Relaxed structures from a DFT study of the reaction H* + H* → H2(g) (recombinative desorption) at the two atoms of one dimer (Ge-H and Ge-H) on H-covered Si0.75Ge0.25(001)-2×1, strained to the lattice of Si (−1.0%)

They can include metastable forms and reference structures, such as a clean host or a free molecule. Learned potentials proposed many of the starting structures, and made any amorphous part.

A slab (Ge29H48Si83), relaxed in r2SCAN+rVV10 with the first 64 atoms held:
160
Lattice="15.3748 0 0 0 15.3748 0 0 0 25" pbc="T T F"
H 1.922 0.796 6.033
H 5.766 0.796 6.033
H 9.609 0.796 6.033
H 13.453 0.758 6
H 1.922 3.047 6.033
H 5.766 3.047 6.033
H 9.609 3.047 6.033
H 13.453 3.085 6
H 1.922 4.64 6.033
H 5.766 4.64 6.033
H 9.609 4.602 6
H 13.453 4.602 6
H 1.922 6.891 6.033
H 5.766 6.891 6.033
H 9.609 6.929 6
H 13.453 6.929 6
H 1.922 8.446 6
H 5.766 8.483 6.033
H 9.609 8.483 6.033
H 13.453 8.483 6.033
H 5.766 10.735 6.033
H 9.609 10.735 6.033
H 13.453 10.735 6.033
H 1.922 10.773 6
H 1.922 12.327 6.033
H 5.766 12.327 6.033
H 9.609 12.327 6.033
H 13.453 12.327 6.033
H 1.922 14.579 6.033
H 5.766 14.579 6.033
H 9.609 14.579 6.033
H 13.453 14.579 6.033
Si 1.922 1.922 7.009
Si 5.766 1.922 7.009
Si 9.609 1.922 7.009
Ge 13.453 1.922 7.009
Si 1.922 5.766 7.009
Si 5.766 5.766 7.009
Ge 9.609 5.766 7.009
Ge 13.453 5.766 7.009
Ge 1.922 9.609 7.009
Si 5.766 9.609 7.009
Si 9.609 9.609 7.009
Si 13.453 9.609 7.009
Si 1.922 13.453 7.009
Si 5.766 13.453 7.009
Si 9.609 13.453 7.009
Si 13.453 13.453 7.009
Si 0 1.922 8.391
Ge 3.844 1.922 8.391
Si 7.687 1.922 8.391
Si 11.531 1.922 8.391
Ge 0 5.766 8.391
Si 3.844 5.766 8.391
Si 7.687 5.766 8.391
Si 11.531 5.766 8.391
Si 0 9.609 8.391
Si 3.844 9.609 8.391
Si 7.687 9.609 8.391
Si 11.531 9.609 8.391
Ge 0 13.453 8.391
Ge 3.844 13.453 8.391
Si 7.687 13.453 8.391
Si 11.531 13.453 8.391
Si 7.634 3.847 9.741
Si 11.576 3.843 9.739
Si 7.682 11.53 9.741
Si 11.545 11.531 9.742
Si 7.657 0 9.759
Ge 11.564 -0.001 9.792
Si 15.348 0.025 9.778
Si 15.346 3.818 9.774
Si 3.857 3.868 9.769
Si 0.003 7.713 9.765
Si 3.866 7.69 9.753
Ge 7.654 7.686 9.796
Ge 11.544 7.689 9.782
Si 3.855 11.508 9.762
Si 15.372 11.506 9.763
Ge 3.873 15.371 9.842
Si 9.613 11.527 11.049
Si 1.883 0.006 11.106
Si 1.914 3.844 11.062
Ge 9.604 3.848 11.063
Si 1.933 7.691 11.062
Si 9.607 7.693 11.132
Si 1.927 11.522 11.066
Si 9.578 15.372 11.08
Si 13.485 0.009 11.239
Si 5.754 3.846 11.178
Si 13.448 3.807 11.194
Si 5.726 7.688 11.214
Ge 13.493 7.713 11.249
Ge 13.458 11.536 11.214
Ge 5.773 11.553 11.209
Si 5.808 15.354 11.245
Si 1.909 1.938 12.4
Si 9.606 1.902 12.41
Si 1.904 5.765 12.384
Si 9.625 5.776 12.439
Si 1.922 9.606 12.395
Si 9.626 9.63 12.413
Si 1.921 13.444 12.395
Si 9.594 13.444 12.374
Ge 5.738 1.933 12.637
Si 13.422 1.92 12.625
Ge 5.727 5.757 12.638
Si 13.494 13.477 12.631
Ge 13.463 5.718 12.665
Ge 5.767 9.59 12.677
Si 13.463 9.634 12.687
Si 5.784 13.47 12.667
Ge 0.071 1.938 13.926
Si 11.418 1.914 13.888
Si 3.694 1.952 13.903
Si 11.423 5.739 13.931
Si 0.133 5.763 13.917
Si 3.685 5.762 13.903
Si 0.117 9.614 13.902
Si 3.706 9.582 13.916
Si 7.831 9.644 13.921
Si 11.439 9.636 13.908
Si 0.117 13.44 13.899
Si 7.813 13.441 13.898
Si 3.742 13.457 13.875
Ge 11.447 13.461 13.889
Ge 7.794 1.895 13.956
Ge 7.793 5.772 13.961
Si 10.824 0.018 15.141
Si 3.12 3.855 15.144
Si 0.701 7.693 15.129
Si 3.104 7.674 15.137
Si 0.691 11.529 15.135
Si 8.418 11.55 15.14
Si 10.821 11.529 15.146
Si 0.687 15.347 15.142
Ge 3.127 0.002 15.155
Si 10.883 3.819 15.154
Si 0.723 3.873 15.172
Ge 8.407 7.745 15.228
Ge 10.891 7.697 15.189
Ge 3.134 11.534 15.159
Si 8.425 15.319 15.16
Ge 8.449 3.829 15.258
H 11.387 0.013 16.523
H 11.484 3.795 16.519
H 3.695 3.856 16.522
H 0.147 7.693 16.515
H 3.653 7.664 16.525
H 0.137 11.528 16.521
H 11.37 11.544 16.534
H 7.867 11.558 16.528
H 0.141 15.332 16.53
H 0.175 3.887 16.56
H 11.483 7.715 16.605
H 3.7 11.552 16.586
H 7.887 15.292 16.552
H 3.698 15.37 16.58
H 7.905 3.826 16.694
H 7.851 7.762 16.659
